Relaxed crystal structures

MoMn8Ni9Al18 (C2/m), relaxed in r2SCAN:
{"group": "C2/m", "cell": {"a": 11.927, "b": 11.924, "c": 7.618, "beta": 121.49}, "sites": [["Mo", "2a", 0, 0, 0], ["Mn", "4g", 0, 0.3335, 0], ["Mn", "4i", 0.3338, 0, 0.0014], ["Mn", "8j", 0.1692, 0.169, 0.9996], ["Ni", "2d", 0, 0.5, 0.5], ["Ni", "4h", 0, 0.1679, 0.5], ["Ni", "4i", 0.1637, 0, 0.4916], ["Ni", "8j", 0.1652, 0.3326, 0.497], ["Al", "4i", 0.0775, 0, 0.7269], ["Al", "4i", 0.2586, 0, 0.2728], ["Al", "4i", 0.4087, 0, 0.7281], ["Al", "8j", 0.0766, 0.3336, 0.7287], ["Al", "8j", 0.0908, 0.1675, 0.2715], ["Al", "8j", 0.2425, 0.1661, 0.7274]]}

Mn8Ni9Al18Sb (C2/m), relaxed in r2SCAN:
{"group": "C2/m", "cell": {"a": 11.896, "b": 11.878, "c": 7.803, "beta": 120.57}, "sites": [["Mn", "4g", 0, 0.1671, 0], ["Mn", "4i", 0.1678, 0, 0.0041], ["Mn", "8j", 0.1643, 0.335, 0.9993], ["Ni", "2c", 0, 0, 0.5], ["Ni", "4h", 0, 0.3306, 0.5], ["Ni", "4i", 0.3263, 0, 0.4936], ["Ni", "8j", 0.1669, 0.1638, 0.5059], ["Al", "4i", 0.0878, 0, 0.268], ["Al", "4i", 0.2322, 0, 0.7174], ["Al", "4i", 0.4242, 0, 0.2899], ["Al", "8j", 0.0763, 0.1661, 0.731], ["Al", "8j", 0.0966, 0.3269, 0.2901], ["Al", "8j", 0.2436, 0.3329, 0.7294], ["Sb", "2b", 0, 0.5, 0]]}

Mn8FeNi9Al18 (C2/m), relaxed in r2SCAN:
{"group": "C2/m", "cell": {"a": 11.865, "b": 11.866, "c": 7.595, "beta": 121.41}, "sites": [["Mn", "4g", 0, 0.3331, 0], ["Mn", "4i", 0.333, 0, 1], ["Mn", "8j", 0.166, 0.166, 0.0001], ["Fe", "2a", 0, 0, 0], ["Ni", "2d", 0, 0.5, 0.5], ["Ni", "4h", 0, 0.1664, 0.5], ["Ni", "4i", 0.167, 0, 0.5009], ["Ni", "8j", 0.1669, 0.3336, 0.5003], ["Al", "4i", 0.0758, 0, 0.7298], ["Al", "4i", 0.256, 0, 0.2703], ["Al", "4i", 0.4102, 0, 0.7304], ["Al", "8j", 0.0767, 0.3332, 0.7298], ["Al", "8j", 0.0902, 0.166, 0.2707], ["Al", "8j", 0.2432, 0.1669, 0.73]]}

TiMn8Ni9Al18 (C2/m), relaxed in r2SCAN:
{"group": "C2/m", "cell": {"a": 11.879, "b": 11.875, "c": 7.679, "beta": 121.07}, "sites": [["Ti", "2a", 0, 0, 0], ["Mn", "4g", 0, 0.3322, 0], ["Mn", "4i", 0.3324, 0, 0.0008], ["Mn", "8j", 0.1657, 0.1661, 0.9992], ["Ni", "2d", 0, 0.5, 0.5], ["Ni", "4h", 0, 0.1692, 0.5], ["Ni", "4i", 0.1641, 0, 0.4896], ["Ni", "8j", 0.1646, 0.3336, 0.4983], ["Al", "4i", 0.0775, 0, 0.7209], ["Al", "4i", 0.2621, 0, 0.2767], ["Al", "4i", 0.4094, 0, 0.7303], ["Al", "8j", 0.0773, 0.3336, 0.7308], ["Al", "8j", 0.093, 0.1698, 0.2776], ["Al", "8j", 0.2429, 0.1662, 0.7285]]}

WMn8Ni9Al18 (C2/m), relaxed in r2SCAN:
{"group": "C2/m", "cell": {"a": 11.87, "b": 11.87, "c": 7.664, "beta": 121.1}, "sites": [["W", "2a", 0, 0, 0], ["Mn", "4g", 0, 0.3328, 0], ["Mn", "4i", 0.333, 0, 0.0015], ["Mn", "8j", 0.1675, 0.1675, 0.9991], ["Ni", "2d", 0, 0.5, 0.5], ["Ni", "4h", 0, 0.1685, 0.5], ["Ni", "4i", 0.165, 0, 0.494], ["Ni", "8j", 0.1646, 0.3328, 0.496], ["Al", "4i", 0.0763, 0, 0.724], ["Al", "4i", 0.2595, 0, 0.2755], ["Al", "4i", 0.4094, 0, 0.7299], ["Al", "8j", 0.0771, 0.3335, 0.7295], ["Al", "8j", 0.0919, 0.1673, 0.2743], ["Al", "8j", 0.2426, 0.1665, 0.7282]]}

Mn8Ni9Al18Bi (C2/m), relaxed in r2SCAN:
{"group": "C2/m", "cell": {"a": 11.985, "b": 11.97, "c": 7.809, "beta": 120.8}, "sites": [["Mn", "4g", 0, 0.1667, 0], ["Mn", "4i", 0.167, 0, 0.0032], ["Mn", "8j", 0.1673, 0.3321, 0.9991], ["Ni", "2c", 0, 0, 0.5], ["Ni", "4h", 0, 0.3306, 0.5], ["Ni", "4i", 0.3287, 0, 0.5031], ["Ni", "8j", 0.1674, 0.1627, 0.508], ["Al", "4i", 0.0892, 0, 0.2701], ["Al", "4i", 0.2289, 0, 0.717], ["Al", "4i", 0.4216, 0, 0.2931], ["Al", "8j", 0.075, 0.1659, 0.7289], ["Al", "8j", 0.0975, 0.3237, 0.2928], ["Al", "8j", 0.2432, 0.3338, 0.7266], ["Bi", "2b", 0, 0.5, 0]]}

CrMn8Ni9Al18 (C2/m), relaxed in r2SCAN:
{"group": "C2/m", "cell": {"a": 11.88, "b": 11.881, "c": 7.575, "beta": 121.56}, "sites": [["Cr", "2a", 0, 0, 0], ["Mn", "4g", 0, 0.334, 0], ["Mn", "4i", 0.3344, 0, 0.0014], ["Mn", "8j", 0.1681, 0.168, 0.0001], ["Ni", "2d", 0, 0.5, 0.5], ["Ni", "4h", 0, 0.1667, 0.5], ["Ni", "4i", 0.1643, 0, 0.4945], ["Ni", "8j", 0.1666, 0.3327, 0.4998], ["Al", "4i", 0.0781, 0, 0.7327], ["Al", "4i", 0.2559, 0, 0.2678], ["Al", "4i", 0.4088, 0, 0.7283], ["Al", "8j", 0.0766, 0.3333, 0.7299], ["Al", "8j", 0.0889, 0.1667, 0.2669], ["Al", "8j", 0.2433, 0.1661, 0.7297]]}

Mn8CoNi9Al18 (C2/m), relaxed in r2SCAN:
{"group": "C2/m", "cell": {"a": 11.911, "b": 11.921, "c": 7.501, "beta": 121.97}, "sites": [["Mn", "4g", 0, 0.3357, 0], ["Mn", "4i", 0.3372, 0, 0.0045], ["Mn", "8j", 0.17, 0.1697, 0.0008], ["Co", "2a", 0, 0, 0], ["Ni", "2d", 0, 0.5, 0.5], ["Ni", "4h", 0, 0.1643, 0.5], ["Ni", "4i", 0.163, 0, 0.4934], ["Ni", "8j", 0.1694, 0.3332, 0.5047], ["Al", "4i", 0.0796, 0, 0.7403], ["Al", "4i", 0.252, 0, 0.2613], ["Al", "4i", 0.4073, 0, 0.7256], ["Al", "8j", 0.0751, 0.3328, 0.7282], ["Al", "8j", 0.0864, 0.1657, 0.2608], ["Al", "8j", 0.2434, 0.1653, 0.7291]]}
